Relaxed point defects in MgGeTeO6 (P42nm)

Each is one defect in a periodic cell, named by the atoms that it adds and removes. Nearby atoms may have rearranged, and its site needn't be the most stable one. Unless it was free, the lattice is the bulk crystal's, which may come from another functional.

One O vacancy (Ge10Mg10O59Te10), relaxed in r2SCAN+rVV10:
89
Lattice="0 4.54 8.9139 -4.54 -9.08 0 18.16 13.62 0" pbc="T T T"
Mg -0.053 -4.576 0.044
O 1.388 -3.1 0.013
O 3.099 -1.414 0.005
Mg -0.001 -0.001 0.019
Mg 4.549 0.001 0.029
Mg 9.078 4.539 0.017
O 10.532 5.925 0
Mg 13.595 9.073 0.013
O 16.71 12.2 0.015
O -1.479 -6.004 0.072
Te 2.274 -2.274 1.521
Te 6.794 2.286 1.506
Te 11.357 6.803 1.51
Te 15.825 11.291 1.479
O -0.917 -3.608 1.575
O 0.928 -0.822 1.646
O 3.718 0.869 1.579
Te 2.164 2.174 1.575
O 9.971 3.619 1.566
O 5.465 3.67 1.581
O 8.174 5.439 1.576
O 12.808 5.467 1.644
O 10.003 8.144 1.567
O 14.478 8.264 1.572
O 12.685 10.008 1.56
O 1.32 -3.167 2.922
O -1.442 -1.417 2.935
O 3.208 -1.371 2.922
Ge 4.553 0.013 2.943
O 5.905 1.356 2.931
O 3.234 3.242 2.94
O 7.731 3.197 2.921
O 10.451 5.848 2.909
O 12.246 7.735 2.923
Ge 13.596 9.081 2.941
O 14.929 10.436 2.929
Ge -0.18 -0.184 2.994
Ge 4.522 4.532 2.986
Ge 9.072 4.523 2.969
O -3.708 -5.43 4.426
O 0.861 -0.816 4.418
O 3.649 0.85 4.428
O 8.236 5.387 4.447
O 9.912 8.249 4.44
O 12.77 9.913 4.444
O 17.341 14.486 4.413
O -0.832 -3.666 4.48
Mg 6.817 2.274 4.482
Mg 2.381 2.393 4.515
O 5.417 3.719 4.479
Mg 6.822 6.809 4.48
Mg 11.327 6.817 4.47
Mg 15.85 11.309 4.509
O 14.466 12.766 4.45
O -1.363 -1.349 6.032
Te 0.006 0.017 5.975
O 1.381 1.376 6.004
Te 9.081 4.538 5.962
Te 4.567 4.565 5.983
O 5.919 5.937 6.039
O 10.448 5.908 6.02
O 7.701 7.731 6.031
O 12.249 7.699 6.016
Te 9.058 9.097 5.951
Te 13.621 9.063 5.951
O 14.984 10.419 6.033
O 10.421 10.461 6.025
O 12.263 12.242 6.037
O 3.192 3.203 6.086
O 0.919 -0.9 7.381
O -0.922 0.935 7.376
O 3.607 0.931 7.38
Ge 2.256 2.272 7.442
O 0.892 3.582 7.368
O 5.487 3.626 7.39
O 3.648 5.484 7.38
O 8.154 5.464 7.364
Ge 6.816 6.822 7.434
Ge 11.341 6.828 7.408
O 9.991 8.17 7.354
O 12.669 9.964 7.353
Ge 11.355 11.337 7.422
O 14.543 12.706 7.361
Ge -2.275 -2.278 7.462
O -3.149 -3.154 8.805
O 5.959 5.979 8.898
O 7.655 7.672 8.901
O 12.221 12.159 8.905
O 15.009 15.036 8.858
